Relaxed surfaces of CaNi2O4 (Pbcm)

Miller indices refer to the conventional cell with roughly a = 3.1 Å, b = 9.7 Å, c = 9.4 Å. A slab's termination, or an adsorbate's site, needn't be the most stable one. Unless it was free, the lattice is the bulk crystal's, which may come from another functional.

A (100) slab (16 Ca, 32 Ni and 64 O atoms), relaxed in r2SCAN:
112
Lattice="9.4177 0 0 0 9.6162 0 0 0 28.6912" pbc="T T F"
Ca 2.355 6.171 7.651
Ca 7.063 8.254 7.651
O 0 7.212 7.897
O 4.709 7.212 7.897
O 7.063 6.573 8.965
O 2.354 7.851 8.965
O 1.007 5.103 9.107
O 3.702 5.103 9.107
O 5.716 9.322 9.107
O 8.411 9.322 9.107
Ni 5.313 5.964 9.181
Ni 8.814 5.964 9.181
Ni 0.604 8.46 9.181
Ni 4.105 8.46 9.181
O 7.063 1.726 10.178
O 2.354 3.082 10.178
Ni 5.419 0.961 10.445
Ni 8.708 0.961 10.444
Ni 0.709 3.847 10.444
Ni 3.999 3.847 10.445
O 0.958 0.113 10.469
O 3.751 0.113 10.469
O 5.667 4.695 10.469
O 8.459 4.696 10.469
Ca 2.354 6.271 10.656
Ca 7.063 8.153 10.656
O 0 7.212 10.84
O 4.709 7.212 10.84
O 0 2.404 11.539
O 4.709 2.404 11.539
Ca 2.354 1.471 11.676
Ca 7.063 3.337 11.676
O 1.005 5.009 12.141
O 3.704 5.009 12.141
Ni 5.371 5.819 12.098
Ni 8.756 5.819 12.098
Ni 0.662 8.605 12.098
Ni 4.047 8.605 12.098
O 5.714 9.415 12.141
O 8.413 9.415 12.141
O 7.063 6.555 12.187
O 2.354 7.87 12.187
O 7.063 1.796 13.367
O 2.354 3.012 13.367
O 0.996 0.193 13.502
O 3.713 0.193 13.502
Ni 5.368 1.044 13.523
Ni 8.759 1.044 13.523
Ni 0.659 3.764 13.523
Ni 4.05 3.764 13.523
O 5.705 4.615 13.502
O 8.421 4.615 13.502
Ca 2.354 6.245 13.764
Ca 7.063 8.179 13.764
O 0 7.212 13.983
O 4.709 7.212 13.983
O 0 2.404 14.708
O 4.709 2.404 14.708
Ca 2.354 1.437 14.928
Ca 7.063 3.371 14.928
O 0.996 5.001 15.189
O 3.713 5.001 15.189
Ni 5.368 5.852 15.169
Ni 8.759 5.852 15.169
Ni 0.659 8.572 15.169
Ni 4.05 8.572 15.169
O 5.705 9.424 15.189
O 8.422 9.424 15.189
O 7.063 6.605 15.324
O 2.354 7.82 15.324
O 7.063 1.747 16.504
O 2.354 3.061 16.504
O 1.005 0.201 16.55
O 3.704 0.201 16.55
Ni 5.371 1.011 16.593
Ni 8.756 1.011 16.593
Ni 0.662 3.797 16.593
Ni 4.047 3.797 16.593
O 5.714 4.607 16.55
O 8.413 4.607 16.55
Ca 2.355 6.279 17.015
Ca 7.063 8.146 17.015
O 0 7.212 17.152
O 4.709 7.212 17.152
O 0 2.404 17.851
O 4.709 2.404 17.852
Ca 2.354 1.463 18.035
Ca 7.063 3.345 18.035
O 0.958 4.921 18.222
O 3.75 4.921 18.222
Ni 5.418 5.769 18.247
Ni 8.708 5.769 18.247
Ni 0.71 8.655 18.247
Ni 3.999 8.655 18.247
O 5.667 9.504 18.222
O 8.459 9.504 18.222
O 7.063 6.534 18.513
O 2.355 7.89 18.513
Ni 5.313 1.156 19.51
Ni 8.814 1.156 19.51
Ni 0.604 3.652 19.51
Ni 4.105 3.652 19.51
O 1.007 0.295 19.584
O 3.702 0.295 19.584
O 5.716 4.513 19.584
O 8.411 4.513 19.584
O 7.063 1.765 19.726
O 2.354 3.043 19.726
O 0 2.404 20.794
O 4.709 2.404 20.794
Ca 2.354 1.362 21.041
Ca 7.064 3.446 21.041
